Relaxed structures: Fm-3m NdTe(100) on P21/c La2Si2O7(001)

7 cells of NdTe(100) on 3 of La2Si2O7(001), with [01-3] along [110]; the film is strained by +3.0% and −1.8% in the plane and +0.0% along its normal. The learned potential PET-MAD placed the film on the substrate, for up to three pairs of terminations. DFT then relaxed up to 6 Å on each side of the interface, with the rest of the substrate held and the rest of the film rigid, and the same atoms of each slab alone.

The interface (36 La, 28 Nd, 126 O, 36 Si and 28 Te atoms), relaxed in r2SCAN+rVV10:
254
Lattice="5.4243 8.7458 0 -10.8486 8.7458 0 0 0 46.08" pbc="T T F"
O -1.926 3.251 7.061
O -7.35 11.997 7.061
O -1.926 11.997 7.061
La -9.165 10.898 7.599
La -3.741 10.898 7.599
La 1.684 10.898 7.599
O 0.544 3.92 7.685
O -4.88 12.666 7.685
O 0.544 12.666 7.685
Si -1.016 4.219 8.004
O -6.798 5.777 8.04
O -1.374 5.777 8.04
Si -6.441 12.965 8.004
Si -1.016 12.965 8.004
O -6.798 14.523 8.04
O -4.178 6.981 9.21
O 1.246 6.982 9.21
O -4.178 15.727 9.21
O 0.098 1.232 9.273
La -6.532 7.543 9.296
La -1.108 7.543 9.296
La 4.316 7.543 9.296
O -5.326 9.978 9.273
O 0.098 9.978 9.273
O -1.272 3.617 9.549
O -7.909 9.982 9.507
O -2.484 9.982 9.507
O 2.94 9.982 9.507
O -6.696 12.363 9.549
O -1.272 12.363 9.549
Si -1.139 2.062 9.974
Si -6.564 10.808 9.974
Si -1.14 10.808 9.974
Si -3.954 6.635 10.753
Si 1.471 6.635 10.753
Si -3.954 15.381 10.753
O -4.01 5.079 11.224
O 1.414 5.079 11.224
O -4.01 13.825 11.224
O -7.996 7.35 11.256
O -2.571 7.35 11.256
O 2.853 7.35 11.256
O -5.202 7.448 11.478
O 0.222 7.448 11.478
La -9.385 9.674 11.522
La -3.961 9.674 11.522
La 1.464 9.674 11.522
O -5.202 16.194 11.478
O -0.895 1.913 11.559
O -6.319 10.659 11.559
O -0.895 10.659 11.559
O -3.459 2.873 12.651
Si -3.849 4.435 12.714
Si 1.575 4.435 12.714
O -8.884 11.619 12.651
O -3.459 11.619 12.651
Si -3.849 13.181 12.714
La -6.647 7.076 13.402
La -1.223 7.076 13.402
La 4.201 7.076 13.402
O -2.616 5.109 13.529
O 2.808 5.109 13.529
O -2.616 13.855 13.529
O -5.206 4.668 13.595
O 0.219 4.668 13.595
O -5.206 13.414 13.595
O -8.121 9.041 13.692
O -2.697 9.041 13.692
O 2.728 9.041 13.692
O 0.138 0.736 13.758
O -5.286 9.482 13.758
O 0.138 9.482 13.758
La -1.255 2.703 13.885
La -6.679 11.449 13.885
La -1.255 11.449 13.885
O -4.443 7.246 14.636
O 0.981 7.246 14.636
Si -9.477 8.808 14.572
Si -4.053 8.808 14.572
Si 1.371 8.808 14.572
O -4.443 15.992 14.636
O -7.069 6.428 15.7
O -1.645 6.428 15.7
O 3.78 6.428 15.7
La -3.93 5.317 15.756
La 1.495 5.317 15.756
La -3.93 14.063 15.756
O -2.654 3.098 15.891
O -8.078 11.843 15.891
O -2.654 11.843 15.891
O 0.181 3.019 16.148
O -9.307 9.431 16.066
O -3.883 9.431 16.066
O 1.542 9.431 16.066
O -5.243 11.765 16.148
O 0.181 11.765 16.148
Si -9.303 10.971 16.572
Si -3.879 10.971 16.572
Si 1.545 10.971 16.572
Si -6.782 6.52 17.283
Si -1.358 6.52 17.283
Si -6.782 15.266 17.283
O -5.418 5.727 17.707
O 0.006 5.727 17.707
O -5.418 14.473 17.707
O -6.778 8.061 17.789
O -1.354 8.061 17.789
O 4.07 8.061 17.789
O -2.583 5.648 17.964
O 2.841 5.648 17.964
O -2.583 14.394 17.964
La -1.307 3.428 18.099
La -6.732 12.174 18.099
La -1.307 12.174 18.099
O -9.017 11.064 18.155
O -3.592 11.064 18.155
O 1.832 11.064 18.155
O -0.794 1.5 19.219
O -6.218 10.246 19.219
O -0.794 10.246 19.219
Si -6.608 8.684 19.283
Si -1.184 8.684 19.283
Si 4.24 8.684 19.283
La -3.982 6.043 19.97
La 1.442 6.043 19.97
La -3.982 14.788 19.97
O -5.375 8.01 20.097
O 0.049 8.01 20.097
O -5.375 16.756 20.097
O -7.965 8.451 20.163
O -2.54 8.451 20.163
O 2.884 8.451 20.163
O -2.621 3.637 20.326
O -0.031 4.078 20.26
O -8.045 12.383 20.326
O -2.621 12.383 20.326
O -5.456 12.824 20.26
O -0.031 12.824 20.26
La -9.438 10.415 20.453
La -4.014 10.416 20.453
La 1.41 10.416 20.453
Si -1.381 4.282 21.169
O -7.161 5.849 21.22
Si -6.811 13.044 21.15
Si -1.381 13.027 21.157
O -7.171 14.608 21.244
O -1.749 5.847 21.264
O -4.273 6.787 22.239
O -4.28 15.541 22.195
O 1.067 6.731 22.254
La -6.711 7.808 22.26
La -1.287 7.835 22.313
La 4.187 7.838 22.296
O -5.463 10.028 22.449
O -8.1 10.101 22.526
O 0.023 1.273 22.619
O -0.015 10.021 22.567
O 2.811 10.105 22.63
O -6.665 12.397 22.647
O -1.202 3.636 22.669
O -1.211 12.407 22.657
O -2.623 10.112 22.841
Si -6.761 10.838 23.08
Si -1.27 2.099 23.199
Si -1.252 10.89 23.244
Si -4.076 6.658 23.824
Si 1.337 6.7 23.831
Si -4.058 15.398 23.775
O -8.2 7.571 24.249
O -3.733 13.875 24.214
O -3.844 5.147 24.343
O -2.84 7.61 24.343
O 2.641 7.597 24.27
O 1.59 5.193 24.397
O -5.416 7.377 24.438
O -5.355 16.158 24.418
O 0.064 7.517 24.475
La -4.377 9.706 24.695
La -9.346 9.762 24.727
La 1.407 9.837 24.689
O -6.718 10.49 24.652
O -1.269 1.849 24.809
O -0.898 10.834 24.838
O -3.645 11.602 25.632
Si -4.073 13.178 25.682
Si 1.153 4.552 25.846
O 1.07 2.942 25.862
O -3.43 3.091 25.884
Si -4.042 4.593 25.885
O -5.598 13.521 25.953
O -0.424 4.944 26.066
O -5.622 4.699 26.216
La 4.01 6.582 26.166
La -6.93 6.749 26.2
La -1.437 7.056 26.31
O -2.923 13.719 26.706
Nd -1.259 2.931 26.914
O 2.18 5.161 26.934
O -3.219 5.566 26.896
Nd -1.566 11.733 26.921
Te -2.857 9.203 28.766
Te 3.329 8.049 29.043
Nd -6.075 9.805 29.113
Te -9.253 10.574 29.094
Te 1.056 11.72 29.121
Te -0.619 5.535 29.245
Nd -3.76 6.09 29.219
Te -5.283 12.981 29.18
Nd 2.476 4.832 29.256
Te -6.823 6.652 29.328
Nd 0.287 8.708 29.301
Nd -4.432 16.221 29.283
Nd -2.924 9.217 32.069
Nd 3.265 8.007 32.222
Te -1.377 2.38 32.317
Te -6.011 9.857 32.293
Nd -9.123 10.496 32.272
Nd 0.952 11.745 32.292
Te -2.154 12.341 32.307
Nd -5.235 12.966 32.311
Te 2.499 4.875 32.414
Nd -0.622 5.505 32.363
Te -3.713 6.117 32.393
Nd -6.813 6.749 32.356
Te 0.159 8.624 32.409
Te -4.498 16.111 32.391
Te -0.627 5.462 35.431
Te -6.826 6.712 35.431
Te 3.247 7.961 35.431
Te -2.952 9.21 35.431
Te -9.151 10.46 35.431
Te 0.923 11.709 35.431
Te -5.276 12.959 35.431
Nd -1.401 2.338 35.595
Nd 2.474 4.837 35.595
Nd -3.725 6.087 35.595
Nd 0.149 8.586 35.595
Nd -6.05 9.835 35.595
Nd -2.176 12.334 35.595
Nd -4.5 16.082 35.595
Nd -0.629 5.469 38.517
Nd -6.829 6.718 38.517
Nd 3.245 7.968 38.517
Nd -2.954 9.217 38.517
Nd -9.153 10.466 38.517
Nd 0.92 11.716 38.517
Nd -5.279 12.965 38.517
Te -1.405 2.344 38.953
Te 2.47 4.843 38.953
Te -3.729 6.092 38.953
Te 0.145 8.591 38.953
Te -6.054 9.841 38.953
Te -2.18 12.339 38.953
Te -4.504 16.088 38.953

The strained slab of Fm-3m NdTe(100) alone (28 Nd and 28 Te atoms), relaxed in r2SCAN+rVV10:
56
Lattice="5.4243 8.7458 0 -10.8486 8.7458 0 0 0 24" pbc="T T F"
Te -0.63 5.239 7.021
Te -6.829 6.488 7.019
Te 3.245 7.738 7.022
Te -2.954 8.988 7.021
Te -9.153 10.236 7.021
Te 0.92 11.486 7.022
Te -5.279 12.735 7.022
Nd -1.404 2.116 7.518
Nd 2.47 4.614 7.518
Nd -3.729 5.864 7.518
Nd 0.145 8.362 7.518
Nd -6.053 9.612 7.518
Nd -2.179 12.111 7.518
Nd -4.503 15.859 7.518
Nd -0.629 5.237 10.255
Nd -6.828 6.487 10.253
Nd 3.245 7.736 10.256
Nd -2.954 8.986 10.255
Nd -9.153 10.236 10.255
Nd 0.92 11.486 10.256
Nd -5.279 12.733 10.255
Te -1.405 2.114 10.565
Te 2.47 4.613 10.565
Te -3.729 5.863 10.565
Te 0.145 8.361 10.565
Te -6.054 9.61 10.565
Te -2.179 12.109 10.565
Te -4.503 15.857 10.565
Te -0.632 5.237 13.546
Te -6.832 6.486 13.546
Te 3.242 7.735 13.546
Te -2.957 8.985 13.546
Te -9.156 10.234 13.546
Te 0.917 11.484 13.546
Te -5.282 12.733 13.546
Nd -1.406 2.113 13.71
Nd 2.468 4.612 13.71
Nd -3.731 5.861 13.71
Nd 0.144 8.36 13.71
Nd -6.056 9.609 13.71
Nd -2.181 12.108 13.71
Nd -4.506 15.856 13.71
Nd -0.635 5.243 16.631
Nd -6.834 6.492 16.631
Nd 3.24 7.742 16.631
Nd -2.959 8.991 16.631
Nd -9.159 10.241 16.631
Nd 0.915 11.49 16.631
Nd -5.284 12.739 16.631
Te -1.41 2.119 17.067
Te 2.465 4.617 17.067
Te -3.735 5.867 17.067
Te 0.14 8.366 17.067
Te -6.059 9.615 17.067
Te -2.185 12.114 17.067
Te -4.51 15.862 17.067

The interface (36 La, 28 Nd, 126 O, 36 Si and 28 Te atoms), relaxed in r2SCAN+rVV10:
254
Lattice="5.4243 8.7458 0 -10.8486 8.7458 0 0 0 46.08" pbc="T T F"
O -0.005 4.089 6.704
O -5.429 12.835 6.704
O -0.005 12.835 6.704
O -2.684 3.845 6.873
O -8.108 12.591 6.873
O -2.684 12.591 6.873
La -3.929 5.597 6.954
La 1.495 5.597 6.954
La -3.929 14.343 6.954
Si -1.318 4.247 7.602
Si -6.742 12.992 7.602
Si -1.318 12.993 7.602
O -6.934 5.895 7.839
O -1.51 5.895 7.839
O -6.934 14.64 7.839
O -1.134 3.49 9.036
O -4.206 6.728 9.001
O 1.218 6.728 9.001
O -6.558 12.236 9.036
O -1.134 12.236 9.036
O -4.206 15.474 9.001
La -6.665 7.782 9.237
La -1.241 7.783 9.237
La 4.183 7.783 9.237
O 0.071 1.001 9.29
O -5.353 9.747 9.29
O 0.071 9.747 9.29
O -7.841 9.898 9.624
O -2.416 9.898 9.624
O 3.008 9.898 9.624
Si -1.078 2.062 9.808
Si -6.502 10.808 9.808
Si -1.078 10.808 9.808
Si -4.023 6.577 10.607
Si 1.401 6.578 10.607
Si -4.023 15.323 10.607
O -4.035 5.036 11.08
O 1.389 5.036 11.08
O -8.095 7.328 11.098
O -2.671 7.328 11.098
O 2.753 7.328 11.098
O -4.035 13.782 11.08
O -5.285 7.409 11.243
O 0.139 7.409 11.243
O -5.285 16.154 11.243
O -0.738 2.287 11.384
La -9.436 9.739 11.351
La -4.012 9.739 11.351
La 1.412 9.739 11.351
O -6.162 11.032 11.384
O -0.738 11.032 11.384
O -3.459 2.873 12.521
O -8.884 11.619 12.521
O -3.459 11.619 12.521
Si -3.849 4.435 12.585
Si 1.575 4.435 12.585
Si -3.849 13.181 12.585
La -6.647 7.076 13.272
La -1.223 7.076 13.272
La 4.201 7.076 13.272
O -2.616 5.109 13.399
O 2.808 5.109 13.399
O -2.616 13.855 13.399
O -5.206 4.668 13.466
O 0.219 4.668 13.466
O -5.206 13.414 13.466
O 0.138 0.736 13.629
O -8.121 9.041 13.562
O -2.697 9.041 13.562
O 2.728 9.041 13.562
O -5.286 9.482 13.629
O 0.138 9.482 13.629
La -1.255 2.703 13.756
La -6.679 11.449 13.756
La -1.255 11.449 13.756
Si -9.477 8.808 14.443
Si -4.053 8.808 14.443
Si 1.371 8.808 14.443
O -4.443 7.246 14.507
O 0.981 7.246 14.507
O -4.443 15.992 14.507
La -3.93 5.317 15.627
La 1.495 5.317 15.627
O -7.069 6.428 15.571
O -1.645 6.428 15.571
O 3.78 6.428 15.571
La -3.93 14.063 15.627
O -2.654 3.098 15.762
O -8.078 11.843 15.762
O -2.654 11.843 15.762
O -9.307 9.431 15.936
O -3.883 9.431 15.936
O 1.542 9.431 15.936
O 0.181 3.019 16.018
O -5.243 11.765 16.018
O 0.181 11.765 16.018
Si -9.303 10.971 16.442
Si -3.879 10.971 16.442
Si 1.545 10.971 16.442
Si -6.782 6.52 17.154
Si -1.358 6.52 17.154
Si -6.782 15.266 17.154
O -5.418 5.727 17.578
O 0.006 5.727 17.578
O -5.418 14.473 17.578
O -6.778 8.061 17.66
O -1.354 8.061 17.66
O 4.07 8.061 17.66
O -2.583 5.648 17.834
O 2.841 5.648 17.834
O -2.583 14.394 17.834
La -1.307 3.428 17.97
O -9.017 11.064 18.025
O -3.592 11.064 18.025
O 1.832 11.064 18.025
La -6.732 12.174 17.97
La -1.307 12.174 17.97
O -0.794 1.5 19.09
O -6.218 10.246 19.09
O -0.794 10.246 19.09
Si -6.608 8.684 19.154
Si -1.184 8.684 19.154
Si 4.24 8.684 19.154
La -3.982 6.043 19.841
La 1.442 6.043 19.841
La -3.982 14.788 19.841
O -5.375 8.01 19.968
O 0.049 8.01 19.968
O -7.965 8.451 20.034
O -2.54 8.451 20.034
O 2.884 8.451 20.034
O -5.375 16.756 19.968
O -0.031 4.078 20.131
O -5.456 12.824 20.131
O -0.031 12.824 20.131
O -2.621 3.637 20.197
O -8.045 12.383 20.197
O -2.621 12.383 20.197
La -9.438 10.415 20.324
La -4.014 10.416 20.324
La 1.41 10.416 20.324
Si -1.391 4.327 21.004
Si -6.812 13.069 21.007
Si -1.389 13.072 21.008
O -7.226 5.878 21.064
O -1.818 5.874 21.051
O 3.63 5.876 21.055
O 0.869 6.479 22.153
O -4.525 6.596 22.174
La -6.681 7.792 22.24
La -1.266 7.793 22.194
La 4.191 7.777 22.224
O 0.052 10.091 22.311
O -4.51 15.208 22.275
O 0.06 1.365 22.36
O -5.359 10.081 22.398
O -1.228 3.722 22.522
O 2.845 10.147 22.489
O -2.584 10.168 22.504
O -6.622 12.469 22.521
O -1.212 12.464 22.526
O -7.98 10.171 22.563
Si -1.229 2.167 22.964
Si -6.612 10.931 23.016
Si -1.207 10.902 22.953
Si -4.182 6.749 23.749
Si 1.195 6.734 23.714
Si -4.204 15.517 23.838
O 2.571 7.566 23.937
O -8.259 7.632 24.034
O -2.84 7.637 23.978
O 0.09 7.831 24.225
O -5.331 16.619 24.295
O -4.157 5.259 24.399
O -5.322 7.752 24.373
La 1.45 9.707 24.404
La -9.41 9.77 24.439
O 1.067 5.332 24.519
La -3.94 9.739 24.451
O -1.005 10.661 24.547
O -1.106 1.984 24.575
O -6.419 10.806 24.629
O -4.271 14.18 24.767
O -3.392 11.847 25.658
O 1.512 3.1 25.801
O 1.464 11.74 25.813
Si -3.831 4.643 25.866
Si 1.613 4.76 25.936
Si -3.686 13.415 26.065
O 3.129 5.158 26.204
La -1.007 3.355 26.447
O -2.371 5.049 26.35
La -1.059 11.874 26.491
La -6.62 12.056 26.601
O -2.267 14.028 26.568
O -5.045 5.071 26.868
O 0.517 5.125 27.097
O -4.778 13.356 27.268
Nd -6.36 6.544 27.978
Te 0.746 8.922 28.878
Te -5.445 9.935 29.13
Nd 0.086 5.825 29.273
Te -9.283 7.508 29.336
Te -0.726 2.496 29.47
Te -3.171 6.323 29.468
Te -7.719 13.668 29.476
Te -1.485 12.587 29.615
Nd -4.587 13.176 29.614
Nd 3.744 8.076 29.657
Nd -2.316 9.381 29.659
Nd -3.801 3.15 29.751
Nd -8.519 10.551 29.764
Nd 0.838 8.818 32.184
Nd -5.368 10.05 32.48
Nd -0.754 2.478 32.591
Te 0.043 5.669 32.601
Nd -3.081 6.306 32.625
Te -6.168 6.905 32.626
Nd -9.269 7.517 32.587
Nd -7.694 13.756 32.61
Te 3.88 8.128 32.741
Te -2.256 9.384 32.725
Nd -1.506 12.476 32.681
Te -3.824 3.15 32.793
Te -8.475 10.64 32.785
Te -4.604 13.157 32.766
Te -0.71 2.558 35.758
Te -3.034 6.306 35.758
Te -9.233 7.556 35.758
Te 0.84 8.805 35.758
Te -5.359 10.054 35.758
Te -1.484 12.553 35.758
Te -7.684 13.803 35.758
Nd -3.808 3.182 35.922
Nd 0.067 5.681 35.922
Nd -6.133 6.931 35.922
Nd 3.941 8.18 35.922
Nd -2.258 9.429 35.922
Nd -8.457 10.679 35.922
Nd -4.583 13.178 35.922
Nd -0.712 2.564 38.844
Nd -3.037 6.313 38.844
Nd -9.236 7.562 38.844
Nd 0.838 8.811 38.844
Nd -5.361 10.061 38.844
Nd -1.487 12.56 38.844
Nd -7.686 13.809 38.844
Te -3.812 3.188 39.279
Te 0.063 5.687 39.279
Te -6.136 6.936 39.279
Te 3.937 8.186 39.279
Te -2.262 9.435 39.279
Te -8.461 10.684 39.279
Te -4.587 13.183 39.279
